Relaxed structures from a DFT study of the etch step (*O)3Si(NH2) + H2O(g) → (*O)2Si(NH2)(OH) + *OH (H2O breaking the Si-O back bond) on α-cristobalite SiO2(101) with 4.9 single silanols per nm²

They can include metastable forms, forms that only their symmetry keeps from distorting, and reference structures, such as a clean host or a free molecule. Many lattices were held, and may come from another functional. Learned potentials proposed many of the starting structures, and made any amorphous part.

A slab (19 H, 1 N, 64 O and 32 Si atoms), relaxed in r2SCAN+rVV10 with the first 40 atoms held:
116
Lattice="12.8567 0 0 -2.0524 12.6918 0 0 0 22.5" pbc="T T F"
H 7.08 2.814 6
H 3.353 5.987 6
H -0.375 9.16 6
H 8.755 12.333 6
H 1.73 0.184 6.474
H 10.859 3.357 6.474
H 7.132 6.53 6.474
H 3.405 9.703 6.474
O 5.86 1.102 7.332
O 2.133 4.275 7.332
O 11.262 7.448 7.332
O 7.535 10.621 7.332
Si 6.589 2.542 7.355
Si 2.862 5.715 7.355
Si -0.866 8.888 7.355
Si 8.264 12.061 7.355
Si 2.254 0.295 7.843
O 9.267 0.518 7.774
Si 11.383 3.467 7.843
O 5.539 3.691 7.774
Si 7.656 6.64 7.843
O 1.812 6.864 7.774
Si 3.929 9.813 7.843
O 10.941 10.037 7.774
O 0 2.816 7.898
O 9.129 5.989 7.898
O 5.402 9.162 7.898
O 1.675 12.335 7.898
Si 5.232 0.017 8.345
O 2.383 1.84 8.29
Si 1.505 3.19 8.345
O 11.512 5.013 8.29
Si 10.634 6.363 8.345
O 7.785 8.186 8.29
Si 6.907 9.536 8.345
O 4.058 11.358 8.29
O 7.806 2.577 8.414
O 4.078 5.75 8.414
O 0.351 8.923 8.414
O 9.481 12.096 8.414
Si 5.383 4.894 8.846
Si 9.101 1.714 8.863
O 10.405 2.671 8.862
O 6.68 5.852 8.863
Si 1.649 8.064 8.852
O 2.954 9.027 8.875
Si 10.782 11.239 8.853
O -0.77 12.193 8.866
O 5.23 0.67 9.815
O 1.528 3.814 9.835
O 10.653 7.016 9.82
O 6.916 10.181 9.821
O 5.218 4.307 10.34
O 1.452 7.475 10.342
O 8.893 1.138 10.361
O 10.612 10.669 10.356
O -0.026 2.22 11.247
O 5.591 8.378 11.195
Si 4.59 0.529 11.285
Si 0.824 3.597 11.268
O 9.116 5.455 11.265
Si 9.971 6.83 11.265
Si 6.247 9.862 11.252
H 4.203 10.746 11.279
O 1.94 11.717 11.404
O 3.442 1.646 11.532
O -0.154 4.849 11.566
O 8.998 8.077 11.583
O 5.08 10.93 11.64
Si 9.361 1.422 11.89
Si 5.683 4.494 11.877
Si 1.949 7.692 11.87
Si -1.763 10.927 11.884
O 9.589 3.012 12.119
O 3.424 7.07 12.075
O -0.273 10.352 12.124
O 10.804 0.747 12.163
O 7.152 3.878 12.164
O 2.082 9.264 12.21
O -1.685 12.499 12.231
O 5.751 0.832 12.34
O 5.797 6.038 12.312
Si 12.349 1.154 12.379
O 1.953 3.579 12.435
Si 8.695 4.332 12.359
O 11.139 6.817 12.39
Si 4.973 7.422 12.361
O 7.4 10.022 12.373
Si 1.279 10.651 12.449
Si 3.308 2.743 12.734
Si -0.393 5.95 12.73
Si 8.743 9.188 12.737
O 4.603 3.717 12.787
O 0.888 6.937 12.834
O 10.03 10.165 12.842
O 8.293 0.82 12.932
Si 6.799 0.625 13.55
H 4.909 11.124 13.741
O -0.277 1.824 13.849
O 5.121 8.153 13.8
O 8.927 4.923 13.859
O 1.445 11.182 13.965
O -0.752 5.208 14.137
O 3.122 2.049 14.186
H 9.846 4.917 14.167
H 6.014 8.237 14.162
O 8.38 8.474 14.154
H 0.58 1.652 14.26
H -0.339 4.353 14.306
H 2.348 11.327 14.283
O 4.563 11.861 14.261
H 8.871 7.687 14.408
H 6.357 2.717 14.522
H 3.949 1.782 14.621
N 6.324 1.733 14.761
H 6.709 1.598 15.687

A slab (19 H, 1 N, 64 O and 32 Si atoms), relaxed in r2SCAN+rVV10 with the first 40 atoms held:
116
Lattice="12.8567 0 0 -2.0524 12.6918 0 0 0 22.5" pbc="T T F"
H 7.08 2.814 6
H 3.353 5.987 6
H -0.375 9.16 6
H 8.755 12.333 6
H 1.73 0.184 6.474
H 10.859 3.357 6.474
H 7.132 6.53 6.474
H 3.405 9.703 6.474
O 5.86 1.102 7.332
O 2.133 4.275 7.332
O 11.262 7.448 7.332
O 7.535 10.621 7.332
Si 6.589 2.542 7.355
Si 2.862 5.715 7.355
Si -0.866 8.888 7.355
Si 8.264 12.061 7.355
Si 2.254 0.295 7.843
O 9.267 0.518 7.774
Si 11.383 3.467 7.843
O 5.539 3.691 7.774
Si 7.656 6.64 7.843
O 1.812 6.864 7.774
Si 3.929 9.813 7.843
O 10.941 10.037 7.774
O 0 2.816 7.898
O 9.129 5.989 7.898
O 5.402 9.162 7.898
O 1.675 12.335 7.898
Si 5.232 0.017 8.345
O 2.383 1.84 8.29
Si 1.505 3.19 8.345
O 11.512 5.013 8.29
Si 10.634 6.363 8.345
O 7.785 8.186 8.29
Si 6.907 9.536 8.345
O 4.058 11.358 8.29
O 7.806 2.577 8.414
O 4.078 5.75 8.414
O 0.351 8.923 8.414
O 9.481 12.096 8.414
Si 5.381 4.896 8.842
Si 1.648 8.065 8.848
Si 9.101 1.714 8.859
O 10.405 2.668 8.866
O 6.679 5.853 8.864
O 2.955 9.017 8.865
Si 10.784 11.239 8.855
O -0.772 12.197 8.862
O 5.259 0.664 9.821
O 1.533 3.834 9.824
O 10.628 7.018 9.821
O 6.969 10.167 9.823
O 5.202 4.311 10.335
O 1.432 7.475 10.334
O 8.878 1.114 10.358
O 10.629 10.68 10.361
H 5.36 11.983 11.009
O -0.044 2.271 11.227
Si 4.58 0.551 11.28
Si 0.816 3.642 11.253
O 9.065 5.535 11.319
Si 9.954 6.889 11.282
O 5.474 8.569 11.317
Si 6.269 9.977 11.263
O 1.828 11.794 11.392
O 3.496 1.738 11.502
O -0.153 4.898 11.541
O 5.18 11.161 11.483
O 9.014 8.161 11.59
Si 9.36 1.476 11.879
Si 5.658 4.56 11.864
Si 1.912 7.721 11.86
Si -1.756 10.972 11.889
O 9.553 3.071 12.036
O 3.378 7.069 12.082
O 10.8 0.809 12.169
O 7.112 3.925 12.172
O 5.776 6.127 12.229
O 2.062 9.291 12.182
O -0.284 10.382 12.174
O -1.678 12.556 12.191
O 5.748 0.812 12.347
Si 12.353 1.203 12.363
O 1.939 3.615 12.423
Si 8.657 4.375 12.371
O 11.134 6.849 12.387
Si 4.911 7.482 12.365
O 7.403 10.048 12.41
Si 1.279 10.684 12.443
Si 3.31 2.806 12.717
Si -0.407 5.976 12.727
O 4.572 3.824 12.806
O 0.865 6.975 12.843
Si 8.771 9.248 12.779
O 8.285 0.884 12.922
O 10.028 10.257 12.859
Si 6.8 0.672 13.562
O -0.263 1.873 13.832
O 5.131 8.155 13.837
H 5.062 11.19 13.846
O 8.847 4.855 13.905
O 1.512 11.192 13.962
O -0.743 5.206 14.12
H 0.603 1.719 14.231
O 3.121 2.086 14.157
H -0.415 4.304 14.224
H 9.74 5.086 14.197
O 8.624 8.554 14.232
H 2.427 11.344 14.238
O 4.624 11.916 14.305
H 7.768 8.165 14.434
H 6.322 2.773 14.476
H 3.942 1.805 14.592
H 4.641 7.79 14.579
N 6.307 1.796 14.745
H 6.704 1.696 15.67

A slab (19 H, 1 N, 64 O and 32 Si atoms), relaxed in r2SCAN+rVV10 with the first 40 atoms held:
116
Lattice="12.8567 0 0 -2.0524 12.6918 0 0 0 22.5" pbc="T T F"
H 7.08 2.814 6
H 3.353 5.987 6
H -0.375 9.16 6
H 8.755 12.333 6
H 1.73 0.184 6.474
H 10.859 3.357 6.474
H 7.132 6.53 6.474
H 3.405 9.703 6.474
O 5.86 1.102 7.332
O 2.133 4.275 7.332
O 11.262 7.448 7.332
O 7.535 10.621 7.332
Si 6.589 2.542 7.355
Si 2.862 5.715 7.355
Si -0.866 8.888 7.355
Si 8.264 12.061 7.355
Si 2.254 0.294 7.843
O 9.266 0.518 7.774
Si 11.383 3.467 7.843
O 5.539 3.691 7.774
Si 7.656 6.64 7.843
O 1.812 6.864 7.774
Si 3.929 9.813 7.843
O 10.942 10.037 7.774
O 0 2.816 7.898
O 9.129 5.989 7.898
O 5.402 9.162 7.898
O 1.675 12.335 7.898
Si 5.232 0.017 8.345
O 2.383 1.84 8.29
Si 1.505 3.19 8.345
O 11.512 5.013 8.29
Si 10.634 6.363 8.345
O 7.785 8.186 8.29
Si 6.907 9.536 8.345
O 4.058 11.358 8.29
O 7.806 2.577 8.414
O 4.078 5.75 8.414
O 0.351 8.923 8.414
O 9.48 12.096 8.414
Si 5.383 4.896 8.844
Si 9.101 1.714 8.86
O 10.405 2.667 8.868
O 6.679 5.855 8.863
Si 1.651 8.065 8.852
O 2.953 9.022 8.863
Si 10.783 11.239 8.855
O -0.773 12.197 8.864
O 5.247 0.665 9.821
O 1.512 3.831 9.829
O 10.64 7.027 9.816
O 6.963 10.183 9.817
O 5.226 4.305 10.336
O 1.464 7.476 10.343
O 8.874 1.115 10.359
O 10.614 10.671 10.358
H 5.346 12.029 10.983
Si 6.221 10.005 11.236
Si 4.545 0.583 11.273
O -0.075 2.298 11.265
Si 0.796 3.664 11.262
O 9.044 5.545 11.279
Si 9.934 6.897 11.256
O 5.417 8.606 11.276
O 5.15 11.205 11.448
O 1.751 11.848 11.396
O 3.486 1.797 11.477
O -0.165 4.933 11.541
O 8.986 8.168 11.55
Si 9.335 1.488 11.884
Si 5.654 4.601 11.867
Si 1.915 7.763 11.875
Si 11.061 10.971 11.89
O 9.53 3.085 12.024
O 10.771 0.828 12.202
O 7.104 3.978 12.232
O 5.777 6.175 12.172
O 3.375 7.142 12.171
O 2.031 9.343 12.152
O -0.329 10.389 12.203
O -1.723 12.557 12.177
O 5.708 0.829 12.348
Si 12.328 1.212 12.386
O 1.919 3.647 12.433
Si 8.661 4.402 12.363
O 11.089 6.869 12.392
Si 4.925 7.53 12.39
O 7.353 10.07 12.393
Si 1.235 10.719 12.445
Si 3.302 2.849 12.709
Si -0.426 6.021 12.715
Si 8.707 9.249 12.73
O 4.555 3.877 12.801
O 0.833 7.029 12.835
O 8.246 0.912 12.919
O 9.972 10.248 12.85
Si 6.762 0.692 13.56
O -0.268 1.837 13.868
O 8.962 4.924 13.872
O 5.154 8.137 13.875
H 5.019 11.202 13.871
O 1.47 11.216 13.966
O 3.13 2.106 14.138
H 9.896 4.951 14.133
O -0.787 5.264 14.115
O 8.354 8.507 14.136
H 0.614 1.7 14.237
H 6.069 8.212 14.18
H -0.306 4.457 14.331
H 2.385 11.336 14.259
O 4.588 11.943 14.311
H 8.927 7.798 14.443
H 6.293 2.799 14.479
H 3.961 1.84 14.569
N 6.268 1.82 14.741
H 6.644 1.709 15.673
